Relaxed surfaces of ErWB4 (P6/mmm)

Miller indices refer to the conventional cell with roughly a = 3.1 Å, c = 6.9 Å. A slab's termination, or an adsorbate's site, needn't be the most stable one. Unless it was free, the lattice is the bulk crystal's, which may come from another functional.

A (0001) slab (16 B, 4 Er and 4 W atoms), relaxed in r2SCAN:
24
Lattice="3.1087 0 0 0 5.3845 0 0 0 29.4043" pbc="T T F"
Er 0 0 7.78
B 1.554 0.951 9.501
B 1.554 4.433 9.501
B 0 1.807 9.565
B 0 3.577 9.565
W 0 0 11.175
W 1.554 2.692 11.2
B 1.554 0.893 12.769
B 0 1.794 12.789
B 0 3.591 12.789
B 1.554 4.491 12.769
Er 0 0 14.711
Er 1.554 2.692 14.693
B 1.554 0.899 16.615
B 0 1.799 16.636
B 0 3.586 16.636
B 1.554 4.486 16.615
W 0 0 18.204
W 1.554 2.692 18.229
B 1.554 0.885 19.839
B 1.554 4.499 19.839
B 0 1.741 19.903
B 0 3.644 19.903
Er 1.554 2.692 21.624

A (0001) slab (8 B, 2 Er and 2 W atoms), relaxed in r2SCAN with the first 6 atoms held:
12
Lattice="3.1087 0 0 -1.5544 2.6922 0 0 0 27.4846" pbc="T T F"
W 0 0 11.171
B 1.554 0.897 12.782
B 0 1.795 12.782
Er 0 0 14.702
B 1.554 0.897 16.622
B 0 1.795 16.622
Er 0 0 7.745
B 1.554 0.897 9.565
B 0 1.795 9.565
W 0 0 18.215
B 1.554 0.897 19.833
B 0 1.795 19.833

A (10-12) slab (20 B, 5 Er and 5 W atoms), relaxed in r2SCAN:
30
Lattice="3.1087 0 0 0 8.8807 0 0 0 24.7443" pbc="T T F"
B 1.554 3.433 7.722
Er 0 5.723 7.947
B 0 8.392 7.936
B 0 2.958 8.153
W 1.554 1.204 8.329
B 1.554 7.757 8.267
B 0 1.918 9.853
B 1.554 6.636 9.864
Er 1.554 4.03 10.218
W 0 8.431 10.28
B 1.554 1.369 10.537
B 0 6.084 10.595
B 1.554 0.254 11.956
B 0 4.998 12.064
Er 0 2.351 12.372
W 1.554 6.792 12.372
B 0 8.586 12.68
B 1.554 4.449 12.789
B 0 7.5 14.149
B 1.554 3.333 14.208
Er 1.554 0.673 14.526
W 0 5.152 14.464
B 0 2.784 14.891
B 1.554 6.947 14.88
W 1.554 3.498 16.415
B 1.554 5.827 16.478
B 0 1.745 16.591
B 0 5.192 16.809
Er 0 7.86 16.798
B 1.554 1.27 17.022

A (10-13) slab (48 B, 12 Er and 12 W atoms), relaxed in r2SCAN:
72
Lattice="6.2175 0 0 1.5544 10.7288 0 0 0 25.9129" pbc="T T F"
Er 6.22 0.385 7.59
B 3.11 2.747 8.15
B 6.219 2.765 8.102
B 4.652 2.049 8.444
B 1.567 2.051 8.446
B 1.55 6.616 8.609
B 4.668 6.606 8.6
W 1.578 4.313 8.785
W 4.64 4.313 8.785
B 3.109 6.063 8.932
B 6.218 6.056 8.95
Er 6.214 8.746 9.295
Er 3.113 8.752 9.293
B 1.577 0.646 9.598
B 4.64 0.645 9.593
B 1.554 10.674 10.148
B 4.663 10.702 10.2
W 3.109 2.344 10.415
W 6.217 2.31 10.368
B 3.108 4.745 10.433
B 6.218 4.717 10.41
B 1.552 4.05 10.979
B 4.664 4.054 10.979
Er 1.553 6.705 11.174
Er 4.664 6.71 11.174
B 1.554 9.317 11.333
B 4.664 9.321 11.341
B 3.11 8.64 11.957
B 6.216 8.642 11.964
W 1.554 0.272 12.103
W 4.664 0.278 12.091
B 1.555 2.672 12.159
B 4.663 2.674 12.156
B 6.218 1.989 12.74
B 3.108 2 12.751
Er 3.109 4.646 12.954
Er 6.217 4.651 12.958
B 3.109 7.308 13.173
B 6.218 7.297 13.162
B 1.554 6.625 13.754
B 4.663 6.623 13.757
W 1.555 9.025 13.81
W 4.662 9.019 13.822
B 3.111 0.655 13.949
B 6.216 0.657 13.956
B 3.109 10.709 14.58
B 6.217 10.705 14.572
Er 1.555 2.592 14.739
Er 4.662 2.587 14.739
B 1.556 5.247 14.934
B 4.662 5.243 14.933
B 3.108 4.581 15.503
B 6.219 4.552 15.48
W 3.109 6.987 15.545
W 6.217 6.953 15.498
B 6.217 9.324 15.713
B 3.109 9.352 15.765
B 1.531 8.652 16.315
B 4.686 8.652 16.319
Er 6.213 0.546 16.62
Er 3.112 0.551 16.618
B 3.109 3.241 16.962
B 6.217 3.234 16.98
W 1.531 4.984 17.128
W 4.686 4.984 17.128
B 1.559 2.682 17.303
B 4.658 2.691 17.313
B 1.541 7.246 17.467
B 4.674 7.249 17.469
B 3.108 6.532 17.811
B 6.216 6.55 17.763
Er 3.106 8.912 18.322

A (10-11) slab (40 B, 10 Er and 10 W atoms), relaxed in r2SCAN:
60
Lattice="3.1087 0 0 0 15.1158 0 0 0 27.8582" pbc="T T F"
Er 0 15.087 7.519
B 0 4.93 7.861
B 1.554 12.982 7.978
B 1.554 4.832 8.37
B 0 12.64 8.549
B 1.554 1.415 9.123
W 0 3.167 9.074
W 1.554 11.001 9.171
B 0 9.283 9.263
Er 0 6.661 9.81
B 1.554 8.787 9.797
B 0 1.061 9.936
B 1.554 4.44 10.222
Er 1.554 14.173 10.221
B 0 12.097 10.457
B 0 4.149 11.067
B 1.554 11.764 11.271
W 1.554 2.281 11.439
W 0 9.96 11.497
B 1.554 8.116 11.555
B 0 0.488 11.705
B 0 7.77 12.387
Er 1.554 5.67 12.53
B 1.554 0.182 12.554
B 0 3.518 12.762
Er 0 13.204 12.776
B 1.554 11.084 12.94
B 1.554 3.197 13.601
B 0 10.759 13.784
W 0 1.381 13.929
W 1.554 8.939 13.929
B 0 7.12 14.074
B 1.554 14.682 14.257
B 1.554 6.795 14.918
Er 0 4.675 15.082
B 0 14.361 15.096
B 1.554 2.581 15.304
Er 1.554 12.209 15.329
B 0 10.108 15.471
B 0 2.275 16.153
B 1.554 9.763 16.304
W 1.554 0.482 16.42
W 0 7.918 16.362
B 1.554 6.115 16.587
B 0 13.729 16.791
B 0 5.782 17.402
Er 1.554 3.705 17.637
B 1.554 13.438 17.636
B 0 1.702 17.922
Er 0 11.218 18.048
B 1.554 9.092 18.061
B 0 8.595 18.595
B 1.554 1.348 18.736
W 1.554 6.878 18.688
W 0 14.712 18.784
B 0 5.239 19.309
B 1.554 13.046 19.488
B 1.554 4.897 19.881
B 0 12.949 19.997
Er 0 2.792 20.34
